Relaxed structures from a DFT study of these cases:
- atomic N on the Al-terminated γ-TiAl(110) surface; indices of the four-atom cell, 1.5 N atoms/nm²
- subsurface interstitial N under the Al-terminated γ-TiAl(110) surface; indices of the four-atom cell, 1.5 N atoms/nm²
- inward diffusion of N at the Al-terminated γ-TiAl(110) surface; indices of the four-atom cell, 1.5 N atoms/nm²
- outward diffusion of N at the Al-terminated γ-TiAl(110) surface; indices of the four-atom cell, 1.5 N atoms/nm²
- the transition state for diffusion of N into the Al-terminated γ-TiAl(110) surface; indices of the four-atom cell, 1.5 N atoms/nm²

They can include metastable forms, forms that only their symmetry keeps from distorting, and reference structures, such as a clean host or a free molecule. Many lattices were held, and may come from another functional. Learned potentials proposed many of the starting structures, and made any amorphous part.

A slab (30 Al, 1 N and 24 Ti atoms), relaxed in rev-vdW-DF2 with the first 18 atoms held:
55
Lattice="8.5959 0 0 -2.7507 7.9604 0 0 0 24.7" pbc="T T F"
Al 4.298 0 5.5
Al -0.459 1.327 5.5
Al 3.381 2.654 5.5
Al -1.375 3.98 5.5
Al 2.464 5.307 5.5
Al -2.292 6.634 5.5
Ti 1.92 0.663 6.904
Ti 5.759 1.99 6.904
Ti 1.003 3.317 6.904
Ti 4.842 4.644 6.904
Ti 0.086 5.97 6.904
Ti 3.925 7.297 6.904
Al 4.298 0 8.307
Al -0.459 1.327 8.307
Al 3.381 2.654 8.307
Al -1.375 3.98 8.307
Al 2.464 5.307 8.307
Al -2.292 6.634 8.307
Ti 1.92 0.663 9.739
Ti 5.757 1.989 9.735
Ti 1.006 3.315 9.712
Ti 4.842 4.644 9.737
Ti 0.083 5.972 9.712
Ti 3.927 7.297 9.735
Al 4.298 0.007 11.119
Al 8.137 1.32 11.119
Al 3.385 2.652 11.124
Al -1.376 3.982 11.104
Al 2.464 5.305 11.104
Al 6.3 6.636 11.124
Ti 1.92 0.664 12.53
Ti 5.789 2.004 12.517
Ti 1.004 3.29 12.497
Ti 4.842 4.644 12.519
Ti 0.085 5.998 12.496
Ti 3.896 7.284 12.517
Al 4.29 0.018 13.948
Al -0.45 1.309 13.949
Al 3.385 2.64 13.949
Al 7.19 3.976 13.95
Al 2.495 5.314 13.95
Al -2.296 6.648 13.949
N 0.545 4.644 13.976
Ti 5.784 1.999 15.338
Ti 4.843 4.645 15.334
Ti 3.902 7.289 15.338
Ti 1.921 0.664 15.407
Ti 0.995 3.307 15.46
Ti 0.094 5.982 15.459
Al 4.331 0.026 16.684
Al 8.106 1.301 16.684
Al 3.418 2.661 16.676
Al 7.172 3.971 16.724
Al 2.515 5.318 16.724
Al 6.269 6.627 16.675

A slab (30 Al, 1 N and 24 Ti atoms), relaxed in rev-vdW-DF2 with the first 18 atoms held:
55
Lattice="8.5959 0 0 -2.7507 7.9604 0 0 0 24.7" pbc="T T F"
Al 4.298 0 5.5
Al -0.459 1.327 5.5
Al 3.381 2.654 5.5
Al -1.375 3.98 5.5
Al 2.464 5.307 5.5
Al -2.292 6.634 5.5
Ti 1.92 0.663 6.904
Ti 5.759 1.99 6.904
Ti 1.003 3.317 6.904
Ti 4.842 4.644 6.904
Ti 0.086 5.97 6.904
Ti 3.925 7.297 6.904
Al 4.298 0 8.307
Al -0.459 1.327 8.307
Al 3.381 2.654 8.307
Al -1.375 3.98 8.307
Al 2.464 5.307 8.307
Al -2.292 6.634 8.307
Ti 1.908 0.664 9.738
Ti 5.761 1.994 9.73
Ti 1.001 3.313 9.73
Ti 4.854 4.643 9.738
Ti 0.062 5.96 9.711
Ti 3.949 7.308 9.711
Al 4.29 0.021 11.091
Al 8.128 1.32 11.121
Al 3.38 2.654 11.142
Al -1.366 3.987 11.121
Al 2.471 5.286 11.09
Al -2.292 6.633 11.132
Ti 1.894 0.683 12.518
Ti 5.79 2.034 12.516
Ti 0.971 3.272 12.516
Ti 4.868 4.624 12.518
Ti 0.113 5.985 12.538
Ti 3.898 7.282 12.538
N 2.006 6.633 12.59
Al 3.38 2.654 13.916
Al -2.293 6.634 13.946
Al 4.28 0.047 13.993
Al 8.128 1.323 13.952
Al -1.368 3.983 13.951
Al 2.481 5.26 13.994
Ti 1.907 0.66 15.362
Ti 5.765 1.988 15.378
Ti 0.995 3.318 15.379
Ti 4.854 4.647 15.362
Ti 0.031 5.945 15.43
Ti 3.979 7.322 15.43
Al -0.453 1.342 16.696
Al 3.38 2.653 16.657
Al 7.212 3.964 16.695
Al 2.458 5.33 16.683
Al -2.292 6.633 16.707
Al 1.552 7.937 16.682

A slab (30 Al, 1 N and 24 Ti atoms), relaxed in rev-vdW-DF2 with the first 18 atoms held:
55
Lattice="8.5959 0 0 -2.7507 7.9604 0 0 0 24.7" pbc="T T F"
Al 4.298 0 5.5
Al -0.459 1.327 5.5
Al 3.381 2.654 5.5
Al -1.375 3.98 5.5
Al 2.464 5.307 5.5
Al -2.292 6.634 5.5
Ti 1.92 0.663 6.904
Ti 5.759 1.99 6.904
Ti 1.003 3.317 6.904
Ti 4.842 4.644 6.904
Ti 0.086 5.97 6.904
Ti 3.925 7.297 6.904
Al 4.298 0 8.307
Al -0.459 1.327 8.307
Al 3.381 2.654 8.307
Al -1.375 3.98 8.307
Al 2.464 5.307 8.307
Al -2.292 6.634 8.307
Ti 1.866 0.644 9.764
Ti 5.813 2.01 9.764
Ti 0.961 3.285 9.755
Ti 4.904 4.649 9.77
Ti 0.024 5.965 9.77
Ti 3.967 7.329 9.756
Al 2.464 5.307 10.836
Al 4.284 0.043 11.07
Al 3.393 2.613 11.071
Al -0.459 1.327 11.276
Al -1.366 3.994 11.282
Al 6.293 6.621 11.282
Ti 2.021 0.696 12.618
Ti 5.656 1.96 12.618
Ti 1.216 3.47 12.628
Ti 4.552 4.629 12.63
Ti 0.375 5.987 12.63
Ti 3.71 7.146 12.629
N 2.462 5.31 12.662
Al 8.135 1.329 14.013
Al -1.362 3.994 14.012
Al 6.287 6.625 14.012
Al 4.283 0.044 14.19
Al 3.393 2.614 14.189
Al 2.463 5.31 14.49
Ti 1.891 0.658 15.544
Ti 5.784 2.002 15.544
Ti 0.985 3.295 15.58
Ti 4.885 4.644 15.56
Ti 0.04 5.976 15.56
Ti 3.94 7.326 15.581
Al 8.135 1.33 16.827
Al -1.373 3.98 16.83
Al 6.298 6.64 16.83
Al 4.29 0.011 16.894
Al 3.384 2.651 16.893
Al 2.462 5.31 17.037

A slab (30 Al, 1 N and 24 Ti atoms), relaxed in rev-vdW-DF2 with the first 18 atoms held:
55
Lattice="8.5959 0 0 -2.7507 7.9604 0 0 0 24.7" pbc="T T F"
Al 4.298 0 5.5
Al -0.459 1.327 5.5
Al 3.381 2.654 5.5
Al -1.375 3.98 5.5
Al 2.464 5.307 5.5
Al -2.292 6.634 5.5
Ti 1.92 0.663 6.904
Ti 5.759 1.99 6.904
Ti 1.003 3.317 6.904
Ti 4.842 4.644 6.904
Ti 0.086 5.97 6.904
Ti 3.925 7.297 6.904
Al 4.298 0 8.307
Al -0.459 1.327 8.307
Al 3.381 2.654 8.307
Al -1.375 3.98 8.307
Al 2.464 5.307 8.307
Al -2.292 6.634 8.307
Ti 0.973 3.315 9.729
Ti 4.856 4.658 9.705
Ti 0.072 5.956 9.706
Ti 3.955 7.298 9.729
Ti 1.948 0.673 9.76
Ti 5.731 1.98 9.76
Al 3.357 2.737 11.07
Al 7.196 3.94 11.127
Al 2.464 5.307 11.112
Al -2.269 6.673 11.126
Al 1.572 7.876 11.07
Al -0.458 1.326 11.164
Ti 0.978 3.328 12.514
Ti 4.896 4.694 12.48
Ti 0.032 5.92 12.48
Ti 3.95 7.286 12.514
Ti 2.155 0.758 12.608
Ti 5.524 1.896 12.608
Al 3.28 3.029 13.943
Al 7.175 3.91 13.935
Al -2.247 6.704 13.935
Al 1.648 7.585 13.944
Al -0.458 1.326 13.955
N 3.839 1.327 13.969
Al 2.464 5.307 13.962
Ti 2.211 0.785 15.3
Ti 5.468 1.869 15.3
Ti 0.978 3.324 15.406
Ti 4.923 4.717 15.382
Ti 0.005 5.898 15.382
Ti 3.95 7.29 15.406
Al -0.459 1.328 16.642
Al 7.163 3.872 16.668
Al 2.465 5.307 16.709
Al -2.236 6.744 16.668
Al 3.361 2.805 16.766
Al 1.567 7.808 16.766

A slab (30 Al, 1 N and 24 Ti atoms), relaxed in rev-vdW-DF2 with the first 18 atoms held:
55
Lattice="8.5959 0 0 -2.7507 7.9604 0 0 0 24.7" pbc="T T F"
Al 4.298 0 5.5
Al -0.459 1.327 5.5
Al 3.381 2.654 5.5
Al -1.375 3.98 5.5
Al 2.464 5.307 5.5
Al -2.292 6.634 5.5
Ti 1.92 0.663 6.904
Ti 5.759 1.99 6.904
Ti 1.003 3.317 6.904
Ti 4.842 4.644 6.904
Ti 0.086 5.97 6.904
Ti 3.925 7.297 6.904
Al 4.298 0 8.307
Al -0.459 1.327 8.307
Al 3.381 2.654 8.307
Al -1.375 3.98 8.307
Al 2.464 5.307 8.307
Al -2.292 6.634 8.307
Ti 1.924 0.662 9.723
Ti 5.749 1.975 9.715
Ti 1.011 3.313 9.696
Ti 4.863 4.65 9.724
Ti 3.915 7.29 9.744
Ti 0.081 5.964 9.777
Al -0.456 1.325 11.107
Al 3.386 2.663 11.089
Al -1.367 3.985 11.105
Al 2.451 5.332 11.129
Al -2.268 6.639 11.15
Al 1.523 7.928 11.145
Ti 1.046 3.307 12.407
Ti 1.945 0.657 12.51
Ti 5.708 1.971 12.452
Ti 4.836 4.704 12.497
Ti 3.921 7.34 12.51
Ti 0.056 5.883 12.793
Al 7.028 3.902 13.788
Al -0.471 1.401 13.873
Al 3.368 2.738 13.886
Al 2.505 5.434 13.915
Al 4.291 0.091 13.968
Al 6.253 6.737 13.995
N -0.404 4.985 14.785
Ti 0.959 3.561 15.178
Ti 5.705 2.162 15.307
Ti 4.677 4.771 15.324
Ti 1.884 0.829 15.369
Ti 3.927 7.477 15.377
Ti 0.275 6.409 15.768
Al -1.463 4.273 16.505
Al -0.473 1.607 16.583
Al 3.327 2.846 16.652
Al -2.342 6.824 16.708
Al 4.446 0.38 16.836
Al 2.537 5.459 16.78

A slab (30 Al, 1 N and 24 Ti atoms), relaxed in rev-vdW-DF2 with the first 18 atoms held:
55
Lattice="8.5959 0 0 -2.7507 7.9604 0 0 0 24.7" pbc="T T F"
Al 4.298 0 5.5
Al -0.459 1.327 5.5
Al 3.381 2.654 5.5
Al -1.375 3.98 5.5
Al 2.464 5.307 5.5
Al -2.292 6.634 5.5
Ti 1.92 0.663 6.904
Ti 5.759 1.99 6.904
Ti 1.003 3.317 6.904
Ti 4.842 4.644 6.904
Ti 0.086 5.97 6.904
Ti 3.925 7.297 6.904
Al 4.298 0 8.307
Al -0.459 1.327 8.307
Al 3.381 2.654 8.307
Al -1.375 3.98 8.307
Al 2.464 5.307 8.307
Al -2.292 6.634 8.307
Ti 1.92 0.663 9.73
Ti 5.759 1.99 9.727
Ti 1.005 3.317 9.732
Ti 4.842 4.644 9.732
Ti 0.083 5.97 9.732
Ti 3.926 7.298 9.727
Al 4.297 0.001 11.115
Al -0.458 1.326 11.115
Al 3.382 2.655 11.119
Al -1.375 3.982 11.118
Al 2.463 5.306 11.118
Al 6.302 6.633 11.12
Ti 1.92 0.665 12.513
Ti 5.761 1.993 12.504
Ti 1.006 3.318 12.509
Ti 4.841 4.644 12.52
Ti 0.084 5.971 12.509
Ti 3.921 7.295 12.504
Al 4.306 0.031 13.914
Al 8.128 1.298 13.914
Al 3.405 2.655 13.934
Al 7.211 3.991 13.913
Al 2.471 5.299 13.913
Al 6.279 6.635 13.933
Ti 1.919 0.666 15.358
Ti 5.839 2.034 15.363
Ti 1.013 3.214 15.354
Ti 4.84 4.646 15.42
Ti 0.073 6.077 15.356
Ti 3.842 7.257 15.363
Al 4.317 0.072 16.642
Al 8.116 1.261 16.64
Al 3.43 2.631 16.644
N 0.543 4.645 16.594
Al 6.252 6.662 16.642
Al -1.313 4.012 16.749
Al 2.398 5.279 16.749
